Relaxed surfaces of Dy6OsO12 (R-3)

Miller indices refer to the conventional cell with roughly a = 9.8 Å, c = 9.3 Å. A slab's termination, or an adsorbate's site, needn't be the most stable one. Unless it was free, the lattice is the bulk crystal's, which may come from another functional.

A (0001) slab (24 Dy, 48 O and 4 Os atoms, net moment 8 μB), relaxed in r2SCAN+rVV10:
76
Lattice="9.6738 0 0 -4.7945 8.4663 0 0 0 26.7098" pbc="T T F"
O 0.575 1.545 7.812
O -3.625 7.267 7.78
O 3.363 8.114 7.786
O 4.111 0.975 8.14
O 6.768 3.092 8.112
O 3.652 4.356 8.053
Dy 6.234 1.063 8.64
Dy 2.66 2.515 8.568
Dy 5.677 4.938 8.615
Os -4.775 8.444 8.665
Dy -0.865 3.388 8.998
Dy 2.372 5.945 9.013
Dy -1.439 7.513 8.997
O 0.802 7.444 9.226
O 1.206 4.063 9.261
O -1.894 5.383 9.253
O 4.396 6.806 9.732
O 8.569 1.209 9.761
O 1.435 0.242 9.884
O 5.958 1.481 10.794
O 3.156 2.449 10.759
O 5.418 4.41 10.78
O -1.221 7.277 11.141
O -0.769 3.701 11.153
O 2.041 5.884 11.161
Dy 1.462 3.812 11.634
Dy -2.224 5.268 11.618
Dy 0.859 7.77 11.62
Os 4.838 2.789 11.827
Dy 8.198 1.747 12.014
Dy 4.096 6.245 12.006
Dy 2.247 0.373 12.077
O -3.533 6.848 12.446
O 2.899 8.123 12.407
O 0.738 1.888 12.45
O 3.721 4.044 12.825
O 4.314 1.198 12.856
O 6.466 3.133 12.851
O 1.146 4.356 13.885
O -1.599 5.267 13.858
O 0.553 7.202 13.854
O 1.968 0.277 14.303
O 8.4 1.552 14.263
O 4.129 6.512 14.26
Dy 2.619 8.027 14.633
Dy 0.771 2.155 14.704
Dy -3.332 6.653 14.696
Os 0.028 5.611 14.883
Dy 4.007 0.63 15.09
Dy 7.091 3.132 15.092
Dy 3.405 4.588 15.076
O 2.826 2.516 15.549
O 6.088 1.123 15.569
O 5.635 4.699 15.556
O -0.552 3.99 15.929
O -1.092 6.919 15.916
O 1.71 5.951 15.951
O 3.431 8.159 16.825
O -3.702 7.191 16.949
O 0.471 1.594 16.977
O 3.66 4.337 17.449
O 4.065 0.956 17.484
O 6.76 3.017 17.457
Dy 6.306 0.887 17.713
Dy 2.495 2.455 17.697
Dy 5.732 5.012 17.711
Os 4.847 8.423 18.045
Dy -0.81 3.462 18.095
Dy 2.206 5.885 18.142
Dy -1.368 7.337 18.07
O -1.901 5.308 18.598
O 0.755 7.425 18.57
O 1.215 4.044 18.656
O 1.504 0.286 18.924
O 8.492 1.133 18.93
O 4.291 6.855 18.898

A (21-31) slab (24 Dy, 48 O and 4 Os atoms, net moment 8 μB), relaxed in r2SCAN+rVV10:
76
Lattice="6.3803 0 0 2.8393 13.0917 0 0 0 28.3094" pbc="T T F"
O 5.878 4.383 8.202
O 5.183 9.138 8.752
O 4.963 13.043 8.83
O 2.012 7.322 8.927
O 5.771 1.823 9.207
O 1.736 3.188 9.34
Dy 5.837 11.077 9.475
Dy 3.455 1.535 9.582
Os 6.325 3.582 9.647
Dy 2.845 5.445 9.774
Dy 6.424 7.597 9.784
Dy 3.26 8.834 9.84
Dy 3.015 12.901 9.837
O 4.368 3.768 10.148
O 6.973 5.318 10.319
O 4.36 7.032 10.326
O 7.252 12.627 10.257
O 3.928 10.948 10.443
O 7.208 9.554 10.667
O 6.448 3.15 11.521
O 3.113 1.616 11.655
O 2.947 5.463 11.907
O 2.999 13.088 11.923
O 6.697 7.33 12.13
O 2.857 8.771 12.189
Dy 4.116 3.528 12.428
Dy 4.389 7.066 12.579
Os 7.344 9.136 12.623
Dy 7.252 13.079 12.642
Dy 7.308 5.114 12.681
Dy 3.811 11.064 12.714
Dy 1.204 1.543 13.008
O 5.427 9.459 13.013
O 7.938 10.938 13.149
O 5.213 5.125 13.423
O 5.239 12.741 13.379
O 2.187 3.418 13.562
O 5.204 1.916 13.737
O 7.485 8.773 14.572
O 4.122 7.271 14.747
O 7.475 5.564 14.886
O 3.908 11.04 14.931
O 7.59 12.843 15.16
O 0.881 1.23 15.296
Dy 5.105 9.146 15.302
Dy 5.381 5.575 15.628
Dy 5.337 12.717 15.595
Os 5.344 1.553 15.686
Dy 1.92 3.623 15.731
Dy 8.276 10.703 15.667
Dy 2.192 7.161 15.882
O 3.451 1.918 16.12
O 5.991 3.36 16.18
O 3.362 5.226 16.402
O 6.148 10.694 16.386
O 3.195 9.073 16.654
O 6.24 7.539 16.789
O 5.481 1.135 17.643
O 5.219 12.833 17.866
O 1.948 3.657 17.983
O 5.716 5.371 17.991
O 8.276 11.154 18.053
O 1.94 6.921 18.162
Dy 3.048 1.855 18.469
Dy 6.264 3.092 18.525
Dy 3.463 5.245 18.536
Dy 6.133 10.881 18.472
Os 6.363 7.107 18.662
Dy 2.853 9.154 18.728
Dy 3.31 12.704 18.835
O 4.572 7.502 18.97
O 6.918 8.867 19.102
O 4.296 3.367 19.382
O 4.184 10.739 19.48
O 1.125 1.551 19.557
O 6.811 6.307 20.107

A (10-11) slab (24 Dy, 48 O and 4 Os atoms, net moment 6 μB), relaxed in r2SCAN+rVV10 with the first 28 atoms held:
76
Lattice="6.3953 0 0 -1.8725 12.6224 0 0 0 27.8933" pbc="T T F"
O 1.16 4.34 11.702
O 0.223 10.651 11.702
O 3.428 5.856 11.848
O 2.492 12.168 11.848
Dy 5.456 5.05 11.936
Dy 4.52 11.361 11.936
Dy 4.471 1.696 12.399
Dy 3.535 8.007 12.399
O 0.395 1.224 12.515
O -0.541 7.535 12.515
O 4.21 3.668 13.288
O 3.273 9.979 13.288
Dy 2.299 4.825 13.501
Dy 1.362 11.136 13.501
O 2.852 0.858 13.947
O 1.916 7.169 13.947
O -0.143 5.54 14.183
O -1.08 11.851 14.183
Os 1.009 1.123 14.397
Os 0.073 7.434 14.397
O 1.226 3.016 14.61
O 0.29 9.328 14.61
O 5.562 1.387 14.847
O 4.625 7.698 14.847
Dy 5.179 3.732 15.293
Dy 4.243 10.043 15.293
O 3.268 4.889 15.505
O 2.332 11.2 15.505
O -1.588 12.156 6.999
O 4.98 4.714 7.895
O 4.239 0.59 8.269
O 3.083 6.783 8.302
Os 6.026 0.1 8.439
O -0.073 1.907 8.532
Os 4.828 6.269 8.635
O 5.18 8.079 8.615
Dy 4.113 2.749 9.041
Dy 3.066 9.022 9.123
O 1.12 9.963 9.112
O 2.251 3.765 9.183
O 3.431 11.299 9.343
O 0.86 0.049 9.874
O -0.198 6.196 9.951
Dy 2.04 5.701 10.127
Dy 1.231 11.927 10.065
Dy 1.068 2.438 10.518
Dy 0.018 8.707 10.508
O 3.095 1.564 10.639
O 2.078 7.9 10.702
O 5.29 3.136 10.792
O 4.325 9.378 10.864
O 0.742 7.312 16.236
O 1.689 0.982 16.251
Dy 3.035 6.874 16.341
Dy 3.934 0.538 16.411
Dy 2.056 3.492 16.926
Dy 1.016 9.702 16.912
O 4.121 2.7 16.96
O -0.014 4.305 17.035
O 3.116 9.025 16.963
O -1.004 10.688 17.012
O 4.506 6.888 17.928
O 2.225 5.453 18.128
Dy -0.895 12.568 18.144
Dy 0.175 6.334 18.21
O 1.239 11.734 18.165
O 5.238 0.767 18.41
Dy 5.66 3.034 18.601
O 0.293 8.533 18.64
O 1.267 2.206 18.651
Dy 4.576 9.08 18.733
O 4.407 11.184 19.625
O 5.467 4.899 19.705
Dy 3.623 6.043 19.695
Dy 2.574 12.024 19.727
O 3.648 7.989 20.313

A (0001) slab (36 Dy, 72 O and 6 Os atoms, net moment 12 μB), relaxed in r2SCAN+rVV10 with the first 38 atoms held:
114
Lattice="9.6738 0 0 -4.7945 8.4663 0 0 0 32.8963" pbc="T T F"
O 1.091 4.384 13.876
O -1.549 5.261 13.856
O 0.551 7.212 13.879
O 1.973 0.23 14.306
O 8.418 1.577 14.255
O 4.102 6.526 14.273
Dy 0.808 2.12 14.724
Dy -3.369 6.617 14.69
Dy 2.617 8.074 14.657
Os 0.02 5.6 14.902
Dy 4.026 0.614 15.079
Dy 7.097 3.126 15.146
Dy 3.408 4.583 15.113
O 6.09 1.157 15.548
O 2.862 2.504 15.498
O 5.612 4.674 15.53
O -0.512 3.988 15.924
O 1.589 5.939 15.947
O -1.052 6.816 15.927
O 3.297 8.061 16.95
O 0.519 1.546 16.972
O -3.736 7.184 16.969
O 3.591 4.377 17.348
O 4.069 0.86 17.366
O 6.819 3.03 17.399
Dy 6.272 0.951 17.783
Dy 2.584 2.408 17.751
Dy 5.655 4.92 17.817
Os 4.867 8.4 17.995
Dy -0.801 3.414 18.173
Dy 2.27 5.926 18.239
Dy -1.419 7.383 18.207
O 1.263 3.957 18.641
O -1.965 5.304 18.591
O 0.785 7.474 18.623
O 1.557 0.272 19.04
O 8.59 1.15 19.02
O 4.335 6.788 19.017
O 0.574 1.547 7.817
O -3.628 7.267 7.783
O 3.361 8.114 7.793
O 3.647 4.366 8.041
O 4.11 0.974 8.134
O 6.771 3.092 8.108
Dy 6.231 1.065 8.644
Dy 2.665 2.521 8.556
Dy 5.673 4.938 8.604
Os -4.775 8.444 8.672
Dy -0.862 3.381 8.996
Dy 2.371 5.953 9.017
Dy -1.439 7.514 8.998
O 0.799 7.448 9.229
O 1.209 4.063 9.262
O -1.897 5.38 9.253
O 4.391 6.81 9.741
O 8.575 1.21 9.767
O 1.436 0.235 9.891
O 3.16 2.449 10.74
O 5.963 1.487 10.792
O 5.411 4.412 10.764
O -1.225 7.267 11.142
O -0.761 3.702 11.154
O 2.031 5.89 11.166
Dy 1.477 3.805 11.614
Dy -2.236 5.255 11.591
Dy 0.852 7.78 11.635
Os 4.838 2.795 11.824
Dy 8.202 1.758 12.027
Dy 4.077 6.25 12.015
Dy 2.245 0.358 12.081
O 2.891 8.134 12.419
O 0.758 1.893 12.461
O -3.536 6.817 12.46
O 4.31 1.194 12.829
O 6.466 3.151 12.837
O 3.704 4.05 12.808
O 5.977 1.484 20.088
O 3.215 2.383 20.059
O 5.371 4.34 20.067
O -0.751 3.641 20.435
O -1.251 7.183 20.437
O 1.995 5.866 20.478
Dy -2.238 5.175 20.815
Dy 1.479 3.776 20.87
Dy 0.809 7.75 20.881
Os 4.843 2.738 21.072
Dy 2.243 0.279 21.305
Dy 8.204 1.729 21.282
Dy 4.034 6.22 21.262
O 0.768 1.831 21.742
O 2.856 8.111 21.731
O -3.562 6.733 21.754
O 4.27 1.122 22.132
O 3.718 4.046 22.104
O 6.521 3.085 22.156
O -1.428 5.299 23.005
O 1.106 4.324 23.13
O 0.496 7.19 23.155
O 1.904 0.153 23.643
O 8.472 1.471 23.634
O 4.088 6.552 23.667
Dy 0.869 2.153 23.9
Dy -3.348 6.486 23.899
Dy 2.515 8.047 23.879
Os -0.012 5.556 24.225
Dy 4.008 0.596 24.292
Dy 7.016 3.013 24.34
Dy 3.45 4.469 24.252
O 2.91 2.442 24.788
O 5.571 4.56 24.762
O 6.034 1.168 24.855
O -0.567 3.987 25.079
O 1.525 5.886 25.103
O -1.159 6.733 25.114
